Relaxed surfaces of K5Ti6Te12 (Pm)

Miller indices refer to the conventional cell with roughly a = 7.0 Å, b = 12.1 Å, c = 8.6 Å, beta = 105.9°. A slab's termination, or an adsorbate's site, needn't be the most stable one. Unless it was free, the lattice is the bulk crystal's, which may come from another functional.

A (10-1) slab (10 K, 24 Te and 12 Ti atoms, net moment 10 μB), relaxed in r2SCAN+rVV10 with the first 23 atoms held:
46
Lattice="9.4904 0 0 0 12.0801 0 0 0 25.2488" pbc="T T F"
Te 7.517 1.97 10.846
Te 7.517 10.11 10.846
Te 7.409 6.04 10.933
K 4.712 3.882 11.041
Ti 9.392 4.02 10.976
Ti 9.392 8.06 10.976
K 4.712 8.198 11.041
Ti 0.051 0 11.261
Te 1.946 2 11.291
Te 1.946 10.08 11.291
Te 1.887 6.04 11.378
Te 9.269 4.03 13.87
Te 9.269 8.05 13.87
Te 9.184 0 14.02
K 6.434 1.92 14.091
Ti 1.673 1.952 14.07
Ti 1.673 10.128 14.07
K 6.434 10.161 14.091
K 6.477 6.04 14.216
Te 3.706 4.005 14.313
Ti 1.796 6.04 14.305
Te 3.706 8.075 14.313
Te 3.634 0 14.391
Te 5.951 0 7.362
Te 5.898 4.009 7.611
Te 5.898 8.071 7.611
K 2.972 6.04 7.795
K 3.056 1.964 7.856
K 3.056 10.116 7.856
Te 0.141 4.01 8.103
Te 0.141 8.07 8.103
Te 0.213 0 8.197
Ti 7.694 1.931 8.228
Ti 7.694 10.15 8.228
Ti 7.688 6.04 8.311
Ti 3.44 4.013 16.925
Ti 3.44 8.067 16.925
Ti 3.458 0 16.993
Te 1.507 1.994 17.017
Te 1.507 10.086 17.017
Te 1.472 6.04 17.129
K 8.159 3.819 17.597
Te 5.257 6.04 17.617
K 8.159 8.261 17.597
Te 5.202 2.002 17.652
Te 5.202 10.078 17.652

A (10-1) slab (10 K, 24 Te and 12 Ti atoms, net moment 10 μB), relaxed in r2SCAN+rVV10 with the first 23 atoms held:
46
Lattice="9.4904 0 0 0 12.0801 0 0 0 25.1949" pbc="T T F"
Te 9.269 4.03 10.804
Te 9.269 8.05 10.804
Te 9.184 0 10.954
K 6.434 1.92 11.025
Ti 1.673 1.952 11.004
Ti 1.673 10.128 11.004
K 6.434 10.161 11.025
K 6.477 6.04 11.15
Te 3.706 4.005 11.247
Ti 1.796 6.04 11.239
Te 3.706 8.075 11.247
Te 3.634 0 11.325
Te 1.485 1.97 13.87
Te 1.485 10.11 13.87
Ti 3.361 4.02 14.001
Te 1.378 6.04 13.958
Ti 3.361 8.06 14.001
K 8.171 3.882 14.065
K 8.171 8.198 14.065
Ti 3.511 0 14.286
Te 5.405 2 14.316
Te 5.405 10.08 14.316
Te 5.346 6.04 14.403
K 4.72 3.779 7.523
Te 7.559 6.04 7.546
K 4.72 8.301 7.523
Te 7.702 2.018 7.577
Te 7.702 10.062 7.577
Te 1.855 1.993 8.147
Te 1.972 6.04 8.139
Te 1.855 10.087 8.147
Ti 9.434 4.108 8.19
Ti 9.434 7.972 8.19
Ti 9.42 0 8.328
Ti 5.151 2.037 16.927
Ti 5.151 10.043 16.927
Te 3.191 4.012 17.037
Ti 5.188 6.04 17.02
Te 3.191 8.068 17.037
Te 3.199 0 17.1
K 0.302 1.927 17.233
K 0.302 10.153 17.233
Te 6.999 4.005 17.602
K 0.388 6.04 17.625
Te 6.999 8.075 17.602
Te 6.831 0 17.761

A (131) slab (20 K, 48 Te and 24 Ti atoms, net moment 20 μB), relaxed in r2SCAN+rVV10 with the first 46 atoms held:
92
Lattice="12.4494 0 0 3.2834 18.4372 0 0 0 25.2138" pbc="T T F"
Te 13.316 7.331 10.828
Te 3.55 10.373 10.838
Te 6.202 13.421 10.848
Te 8.697 16.557 10.822
Te 8.163 1.158 10.88
Te 10.755 4.245 10.858
Ti 5.397 0.973 11.021
K 6.982 10.073 10.991
Ti 13.224 10.11 11.003
K 9.611 13.108 10.957
Ti 3.436 13.256 11.011
Ti 7.98 4.044 11.095
K 1.738 4.05 11.133
K 12.113 16.229 11.107
K 11.572 1.006 11.175
Ti 10.393 6.96 11.15
Ti 5.815 16.167 11.16
Te 2.54 0.606 11.326
Te 5.137 3.724 11.35
Te 7.621 6.794 11.294
Te 10.381 9.812 11.284
Te 13.028 12.903 11.331
Te 3.068 16.052 11.26
Te 5.511 0.737 13.9
Te 8.072 3.824 13.87
Te 10.755 6.866 13.88
Te 13.407 9.914 13.89
Te 3.453 13.05 13.864
Te 6.202 16.088 13.922
K 1.738 6.566 14.033
Ti 7.98 6.602 14.045
K 4.367 9.601 13.999
Ti 2.736 0.537 14.137
Ti 10.641 9.749 14.053
K 6.869 12.721 14.149
Ti 3.436 15.903 14.063
K 8.943 0.543 14.175
Ti 5.149 3.452 14.192
Ti 13.02 12.66 14.202
K 9.611 15.936 14.217
Te 2.376 3.286 14.336
Te 5.137 6.305 14.326
Te 10.273 12.545 14.302
Te 12.342 0.216 14.392
Te 7.784 9.395 14.373
Te 13.028 15.536 14.368
Te 3.358 7.91 7.422
Te 5.925 10.976 7.501
K 11.943 13.421 7.46
Te 8.527 14.053 7.5
Te 10.657 1.661 7.611
Te 0.858 4.753 7.575
Te 11.308 16.952 7.563
K 1.714 1.35 7.71
K 7.027 7.653 7.662
K 14.782 16.691 7.676
K 4.377 4.597 8.028
Te 5.145 1.098 8.117
Te 7.828 4.073 8.145
Te 12.959 10.236 8.149
Te 3.094 13.339 8.14
Ti 10.622 4.379 8.24
Te 10.413 7.167 8.177
Ti 13.187 7.453 8.241
Ti 3.289 10.522 8.244
Ti 5.916 13.617 8.23
Te 5.777 16.426 8.19
Ti 8.637 16.747 8.219
Ti 7.929 1.215 8.251
Ti 2.59 3.106 16.943
Ti 5.277 6.274 16.924
Ti 10.554 12.333 16.917
Te 2.848 0.349 17.023
Ti 7.81 9.215 16.994
Te 10.657 9.517 17.016
Ti 13.273 15.461 16.98
Te 3.627 15.655 17.038
Ti 3.306 18.411 16.993
Te 5.354 3.448 17.066
Te 8.05 6.423 17.056
Te 13.353 12.597 17.053
K 11.512 5.961 17.206
K 4.365 12.338 17.447
K 8.772 2.929 17.457
K 14.067 9.216 17.531
Te 2.566 5.835 17.578
Te 5.117 8.939 17.613
Te 7.865 11.985 17.606
Te 10.613 14.983 17.668
Te 13.141 18.076 17.721
Te 12.461 2.629 17.816
K 7.204 15.581 17.756

A (010) slab (10 K, 24 Te and 12 Ti atoms, net moment 10 μB), relaxed in r2SCAN+rVV10:
46
Lattice="8.5714 0 0 3.787 13.4867 0 0 0 27.6401" pbc="T T F"
Te 10.786 11.696 7.529
Te 1.718 1.897 7.633
Ti 0.036 0.062 8.529
K 4.359 0.044 8.949
K 6.22 6.837 9.082
Te 3.061 5.136 9.544
Te 9.363 8.533 9.601
Te 7.254 1.817 9.939
Ti 1.179 3.25 10.04
Ti 11.308 10.469 9.957
Te 5.209 11.878 9.999
Ti 1.923 6.829 11.472
Te 4.121 8.637 11.581
Ti 0.066 0.154 11.743
Te 8.34 4.994 11.653
K 5.172 3.567 11.758
K 7.272 10.114 11.811
Te 2.333 1.777 11.936
Te 10.143 11.912 11.88
K 6.232 6.83 13.612
Te 3.085 5.335 13.736
Ti 2.901 10.196 13.742
Te 9.359 8.351 13.751
Te 7.466 1.608 13.889
Ti 1.008 3.453 13.898
Te 4.978 12.078 13.904
K 4.338 0.086 14.028
Te 4.226 8.521 15.704
K 5.378 3.37 15.829
Te 8.249 5.169 15.76
Ti 1.96 6.898 15.897
K 7.066 10.31 15.882
Te 10.233 11.737 15.988
Te 2.228 1.893 16.059
Ti 0.029 0.086 16.168
Te 3.315 5.135 17.641
Ti 3.072 9.994 17.6
Ti 9.415 3.725 17.683
Te 9.148 8.56 17.701
Te 7.469 1.789 18.039
Te 4.954 11.879 18.096
K 4.326 0.094 18.558
K 6.252 6.787 18.691
Ti 1.93 6.805 19.111
Te 3.611 8.641 20.007
Te 8.892 4.953 20.111

A (120) slab (15 K, 36 Te and 18 Ti atoms, net moment 15 μB), relaxed in r2SCAN+rVV10 with the first 26 atoms held:
69
Lattice="8.5714 0 0 3.787 18.1058 0 0 0 29.2849" pbc="T T F"
Ti 3.844 15.568 11.93
Te 4.15 9.101 12.279
Te 11.188 17.997 12.507
Ti 2.812 11.473 12.886
Te 3.164 5.255 13.032
Te 10.272 14.11 13.222
Ti 1.95 7.85 13.42
K 8.12 16.903 13.554
Te 2.15 1.403 13.797
Te 9.156 10.27 13.964
Ti 0.998 3.911 14.171
K 7.182 13.081 14.343
Te 5.058 15.669 14.551
Te 8.378 6.405 14.727
K 6.168 9.042 15.063
Ti 12.318 18.022 15.129
Te 4.15 11.816 15.31
Te 7.401 2.52 15.441
K 5.289 5.178 15.627
Ti 11.463 14.389 15.762
Te 3.061 7.936 16.054
Te 10.106 16.765 16.254
K 4.333 1.358 16.414
Ti 10.522 10.545 16.429
Te 2.256 4.078 16.778
Te 9.294 12.974 17.006
Te 4.874 14.405 7.383
Te 4.371 10.492 8.204
Te 8.413 0.855 8.517
K 6.235 3.885 8.555
Ti 4.24 16.448 8.944
Te 3.786 6.517 9.067
K 7.608 13.803 9.296
Ti 3.641 12.838 9.364
K 5.285 0.114 9.742
Te 10.653 15.163 9.778
Te 3.104 2.707 9.863
Ti 2.887 8.958 9.945
Te 10.052 11.404 10.315
K 6.932 10.047 10.483
Ti 2.049 5.012 10.691
Te 9.241 7.508 10.828
Te 6.123 16.77 10.803
Ti 1.036 1.267 11.19
Te 8.306 3.714 11.538
Te 5.058 12.943 11.609
K 6.15 6.285 11.787
Ti 9.585 6.528 17.349
Te 1.242 0.153 17.692
Te 8.311 9.087 17.661
Ti 8.594 2.689 18.004
K 6.298 11.931 18.113
Te 7.294 5.285 18.431
Te 4.072 14.529 18.514
Ti 11.282 17.005 18.587
Te 3.303 10.658 19.066
Te 6.467 1.303 19.341
Ti 10.375 12.971 19.406
Te 2.75 6.919 19.53
Ti 9.697 9.215 19.924
K 4.497 4.043 20.016
K 5.793 8.38 20.037
K 3.437 0.089 20.333
Ti 9.167 5.602 20.311
Te 9.623 15.514 20.325
Te 1.223 3.075 20.699
Te 8.6 11.53 20.963
K 6.52 14.164 21.176
Te 8.46 7.569 21.911
